Relaxed surfaces of PdTe (P63/mmc)

Miller indices refer to the conventional cell with roughly a = 4.2 Å, c = 5.7 Å. A slab's termination, or an adsorbate's site, needn't be the most stable one. Unless it was free, the lattice is the bulk crystal's, which may come from another functional.

A (0001) slab with H added as an adsorbate (HPd16Te16), relaxed in RPBE with the first 18 atoms held:
33
Lattice="4.2456 7.3536 0 -4.2456 7.3536 0 0 0 25.8883" pbc="T T F"
Te -2.123 8.559 6.021
Te 2.123 8.559 6.021
Pd 0 0.122 7.319
Pd 0 7.476 7.319
Pd -2.123 10.739 7.528
Pd 2.123 10.739 7.528
Te -2.123 6.083 8.461
Te 2.123 6.083 8.461
Te 0 2.507 8.92
Te 0 9.861 8.92
Pd 0 7.31 10.17
Pd 0 14.664 10.17
Pd -2.123 3.811 10.34
Pd 2.123 3.811 10.34
Te 0 4.988 11.674
Te -2.123 8.665 11.714
Te 2.123 8.665 11.714
Te 0 12.341 11.674
Pd 0.016 0.135 13.08
Pd 0.015 7.503 13.063
Pd 2.001 3.68 13.187
Pd 1.897 10.979 13.198
Te -2.019 6.134 14.401
Te 2.205 6.177 14.424
Te 0.29 2.372 15.048
Te 0.271 9.664 15.064
Pd 0.119 6.975 15.869
Pd -1.82 3.76 16.029
Pd -4.025 7.157 15.967
Pd -1.803 11.114 16.035
H 3.682 7.62 17.254
Te 0.293 12.235 17.32
Te 0.285 4.806 17.37

A (0001) slab with H added as an adsorbate (HPd16Te16), relaxed in RPBE with the first 18 atoms held:
33
Lattice="4.2456 7.3536 0 -4.2456 7.3536 0 0 0 25.8883" pbc="T T F"
Te -2.123 8.559 6.021
Te 2.123 8.559 6.021
Pd 0 0.122 7.319
Pd 0 7.476 7.319
Pd -2.123 10.739 7.528
Pd 2.123 10.739 7.528
Te -2.123 6.083 8.461
Te 2.123 6.083 8.461
Te 0 2.507 8.92
Te 0 9.861 8.92
Pd 0 7.31 10.17
Pd 0 14.664 10.17
Pd -2.123 3.811 10.34
Pd 2.123 3.811 10.34
Te 0 4.988 11.674
Te -2.123 8.665 11.714
Te 2.123 8.665 11.714
Te 0 12.341 11.674
Pd 0 7.486 13.029
Pd 0 0.139 13.091
Pd -2.035 11.02 13.201
Pd 2.035 11.02 13.201
Te -2.107 6.226 14.404
Te 2.107 6.226 14.404
Te 0 2.478 15.011
Te 0 9.781 14.976
Pd 0 7.094 15.859
Pd 0 14.623 15.951
Pd -2.131 3.86 16.054
Pd 2.131 3.86 16.054
Te 0 12.35 17.315
Te 0 4.909 17.36
H 0 0.285 17.487

A (0001) slab with H added as an adsorbate (HPd16Te16), relaxed in RPBE with the first 18 atoms held:
33
Lattice="4.2456 7.3536 0 -4.2456 7.3536 0 0 0 25.8883" pbc="T T F"
Te -2.123 8.559 6.021
Te 2.123 8.559 6.021
Pd 0 0.122 7.319
Pd 0 7.476 7.319
Pd -2.123 10.739 7.528
Pd 2.123 10.739 7.528
Te -2.123 6.083 8.461
Te 2.123 6.083 8.461
Te 0 2.507 8.92
Te 0 9.861 8.92
Pd 0 7.31 10.17
Pd 0 14.664 10.17
Pd -2.123 3.811 10.34
Pd 2.123 3.811 10.34
Te 0 4.988 11.674
Te -2.123 8.665 11.714
Te 2.123 8.665 11.714
Te 0 12.341 11.674
Pd 0.037 0.121 13.036
Pd -0.037 7.474 13.036
Pd -2.123 11.003 13.209
Pd 2.123 11.022 13.205
Te 2.123 6.277 14.235
Te -2.123 6.932 14.829
Te -0.131 2.844 15.007
Te 0.131 10.198 15.007
Pd 0.516 7.661 15.938
Pd 3.729 7.661 15.938
Pd 2.123 4.161 16.031
Pd -2.123 4.464 15.984
H 2.123 7.953 16.59
Te 0.075 5.371 17.311
Te -0.075 12.725 17.311

A (0001) slab with S added as an adsorbate (Pd16STe16), relaxed in RPBE with the first 18 atoms held:
33
Lattice="4.2456 7.3536 0 -4.2456 7.3536 0 0 0 25.8883" pbc="T T F"
Te -2.123 8.559 6.021
Te 2.123 8.559 6.021
Pd 0 0.122 7.319
Pd 0 7.476 7.319
Pd -2.123 10.739 7.528
Pd 2.123 10.739 7.528
Te -2.123 6.083 8.461
Te 2.123 6.083 8.461
Te 0 2.507 8.92
Te 0 9.861 8.92
Pd 0 7.31 10.17
Pd 0 14.664 10.17
Pd -2.123 3.811 10.34
Pd 2.123 3.811 10.34
Te 0 4.988 11.674
Te -2.123 8.665 11.714
Te 2.123 8.665 11.714
Te 0 12.341 11.674
Pd -0.04 0.126 13.064
Pd 0.04 7.48 13.064
Pd -2.123 3.684 13.172
Pd -2.123 10.988 13.219
Te -2.123 6.242 14.274
Te -0.049 2.588 14.789
Te 0.049 9.941 14.789
Te 2.123 6.353 14.937
Pd -2.123 3.998 16.017
Pd -4.082 7.482 15.981
Pd -0.164 7.482 15.981
Pd 2.123 3.793 16.126
S -2.123 8.629 16.931
Te -0.049 5.113 17.317
Te 0.049 12.466 17.317

A (0001) slab with S added as an adsorbate (Pd16STe16), relaxed in RPBE with the first 18 atoms held:
33
Lattice="4.2456 7.3536 0 -4.2456 7.3536 0 0 0 25.8883" pbc="T T F"
Te -2.123 8.559 6.021
Te 2.123 8.559 6.021
Pd 0 0.122 7.319
Pd 0 7.476 7.319
Pd -2.123 10.739 7.528
Pd 2.123 10.739 7.528
Te -2.123 6.083 8.461
Te 2.123 6.083 8.461
Te 0 2.507 8.92
Te 0 9.861 8.92
Pd 0 7.31 10.17
Pd 0 14.664 10.17
Pd -2.123 3.811 10.34
Pd 2.123 3.811 10.34
Te 0 4.988 11.674
Te -2.123 8.665 11.714
Te 2.123 8.665 11.714
Te 0 12.341 11.674
Pd -0.041 0.163 13.066
Pd 0.029 7.481 13.064
Pd -1.893 10.902 13.199
Pd 2.077 11.029 13.215
Te -2.118 6.258 14.203
Te -0.001 2.667 14.749
Te 2.055 6.608 14.881
Te 0.009 10.082 15.076
Pd 2.102 4.114 15.939
Pd 0.011 0.294 15.993
Pd -1.987 4.137 16.087
Pd -0.24 7.487 16.079
Te 0.147 5.168 17.35
S -2.275 7.874 17.393
Te 0.738 13.061 17.645
